Relaxed structures from a DFT study of a vacancy of P in InP (F-43m)

They can include metastable forms and reference structures, such as a clean host or a free molecule. Learned potentials proposed many of the starting structures, and made any amorphous part.

A periodic cell (In108P107, net moment 1 μB), relaxed in HSE06:
215
Lattice="0 0 17.7201 0 17.7203 0 -17.7203 0 0" pbc="T T T"
In -5.9 0.006 0.007
In -0.015 0.011 0
In -8.852 2.969 -0.002
In -2.97 2.991 -0.001
In -11.818 5.908 0.001
In -14.762 8.858 0.002
In -0.01 11.795 0
In -14.78 14.771 0
In -8.845 14.756 0
In -2.959 14.761 0.007
In -11.801 17.715 0
In -5.934 6.138 0.213
In -2.937 8.627 0.234
P -16.248 1.479 1.474
P -10.328 1.484 1.478
P -4.429 1.492 1.476
P -13.29 4.425 1.476
P -1.459 4.444 1.454
P -7.39 4.455 1.499
P -16.236 7.383 1.477
P -10.345 7.384 1.476
P -13.29 10.342 1.476
P -7.401 10.322 1.451
P -1.47 10.31 1.505
P -16.253 13.282 1.479
P -10.332 13.287 1.474
P -4.431 13.274 1.476
P -13.291 16.243 1.476
P -7.377 16.244 1.476
P -1.482 16.243 1.476
In -2.918 6.141 2.72
In -5.93 8.643 2.718
In -2.958 0.006 2.947
In -5.901 14.761 2.946
In -8.843 0.012 2.952
In -11.824 2.942 2.955
In -5.883 2.994 2.955
In -0.002 2.963 2.954
In -14.762 5.907 2.953
In -8.899 5.888 2.972
In -17.678 8.878 2.977
In -11.818 8.859 2.952
In -14.755 11.826 2.956
In -8.858 11.804 2.954
In -2.974 11.777 2.957
In -11.802 14.774 2.952
In -0.016 14.756 2.953
In -14.778 17.714 2.952
P -4.37 4.569 4.291
P -4.484 10.202 4.295
P -13.298 1.466 4.433
P -7.362 1.499 4.422
P -1.482 1.487 4.42
P -16.238 4.43 4.429
P -10.362 4.414 4.446
P -13.29 7.383 4.435
P -7.389 7.361 4.404
P -1.459 7.406 4.416
P -10.34 10.336 4.429
P -16.216 10.355 4.448
P -13.281 13.302 4.433
P -7.376 13.279 4.42
P -1.495 13.27 4.424
P -16.259 16.238 4.429
P -10.32 16.25 4.429
P -4.43 16.244 4.425
In -2.959 3.03 5.83
In -5.901 11.739 5.832
In -5.897 0.013 5.9
In -0.014 0.004 5.905
In -14.769 2.949 5.91
In -8.853 2.953 5.906
In -11.824 5.905 5.918
In -5.883 5.905 5.865
In -0.002 5.906 5.896
In -14.756 8.862 5.919
In -8.851 8.861 5.89
In -2.97 8.861 5.869
In -11.81 11.818 5.911
In -0.005 11.815 5.908
In -14.772 14.77 5.907
In -8.845 14.764 5.905
In -2.962 14.756 5.901
In -11.807 17.718 5.907
P -4.413 1.519 7.34
P -4.445 13.249 7.341
P -16.253 1.475 7.385
P -10.329 1.475 7.384
P -13.298 4.427 7.394
P -7.363 4.438 7.36
P -1.482 4.439 7.372
P -16.248 7.385 7.38
P -10.328 7.382 7.376
P -4.429 7.384 7.367
P -13.281 10.34 7.394
P -7.376 10.326 7.371
P -1.495 10.331 7.363
P -16.249 13.292 7.386
P -10.327 13.292 7.384
P -13.29 16.244 7.384
P -7.369 16.247 7.378
P -1.489 16.24 7.379
In -2.963 0.017 8.843
In -5.897 2.96 8.847
In -8.843 5.907 8.847
In -0.015 8.859 8.849
In -2.962 11.808 8.849
In -5.897 14.751 8.843
In -14.77 0 8.86
In -8.85 -0.001 8.861
In -11.807 2.953 8.862
In -0.014 2.955 8.856
In -14.778 5.907 8.866
In -2.958 5.913 8.853
In -11.801 8.86 8.865
In -5.9 8.853 8.853
In -14.772 11.814 8.864
In -8.846 11.812 8.855
In -11.81 14.767 8.86
In -0.01 14.768 8.862
P -13.29 1.476 10.336
P -7.369 1.481 10.332
P -1.49 1.48 10.339
P -16.259 4.43 10.341
P -10.32 4.431 10.33
P -4.43 4.435 10.336
P -13.291 7.384 10.337
P -7.377 7.384 10.336
P -1.482 7.383 10.336
P -16.26 10.336 10.333
P -10.321 10.337 10.341
P -4.43 10.332 10.336
P -13.29 13.291 10.337
P -7.37 13.286 10.339
P -1.49 13.285 10.334
P -16.249 16.243 10.337
P -10.331 16.244 10.336
P -4.429 16.243 10.336
In -11.81 0 11.813
In -5.897 0.016 11.828
In -14.772 2.952 11.81
In -8.846 2.955 11.816
In -2.962 2.959 11.823
In -11.802 5.907 11.806
In -5.901 5.913 11.818
In -0.016 5.907 11.824
In -14.781 8.859 11.809
In -8.844 8.86 11.824
In -2.959 8.853 11.819
In -11.809 11.814 11.81
In -5.898 11.808 11.824
In -0.015 11.811 11.818
In -14.77 14.766 11.813
In -8.85 14.769 11.811
In -2.963 14.75 11.83
In -0.01 17.718 11.812
P -16.249 1.474 13.287
P -10.327 1.475 13.287
P -4.445 1.518 13.331
P -13.281 4.426 13.278
P -7.377 4.439 13.3
P -1.495 4.435 13.31
P -16.253 7.381 13.298
P -10.332 7.386 13.292
P -4.431 7.383 13.305
P -13.3 10.34 13.279
P -7.365 10.331 13.309
P -1.485 10.325 13.303
P -4.414 13.248 13.332
P -16.254 13.291 13.289
P -10.331 13.293 13.287
P -13.29 16.243 13.289
P -7.37 16.241 13.293
P -1.49 16.245 13.294
In -8.846 0.004 14.768
In -2.962 0.011 14.772
In -11.81 2.949 14.762
In -5.901 3.027 14.84
In -0.005 2.952 14.765
In -14.755 5.904 14.754
In -8.859 5.906 14.775
In -2.974 5.903 14.802
In -11.825 8.862 14.754
In -5.888 8.863 14.804
In -0.01 8.859 14.785
In -2.961 11.738 14.842
In -14.772 11.816 14.763
In -8.855 11.815 14.765
In -11.809 14.77 14.766
In -5.898 14.756 14.772
In -0.015 14.762 14.769
In -14.772 17.716 14.766
P -13.281 1.465 16.239
P -1.495 1.496 16.248
P -16.216 4.412 16.225
P -10.341 4.431 16.244
P -13.29 7.383 16.238
P -16.241 10.334 16.246
P -10.365 10.355 16.225
P -13.3 13.301 16.24
P -7.365 13.271 16.248
P -16.26 16.247 16.244
P -10.321 16.239 16.243
P -4.43 16.243 16.248
P -7.376 1.488 16.253
P -7.402 7.409 16.256
P -1.471 7.355 16.27
P -1.485 13.277 16.255
P -4.484 4.564 16.377
P -4.375 10.199 16.381
In -14.756 2.941 17.718
In -17.679 5.882 17.702
In -8.902 8.882 17.699
In -11.825 11.826 17.718
In -5.889 11.776 17.717
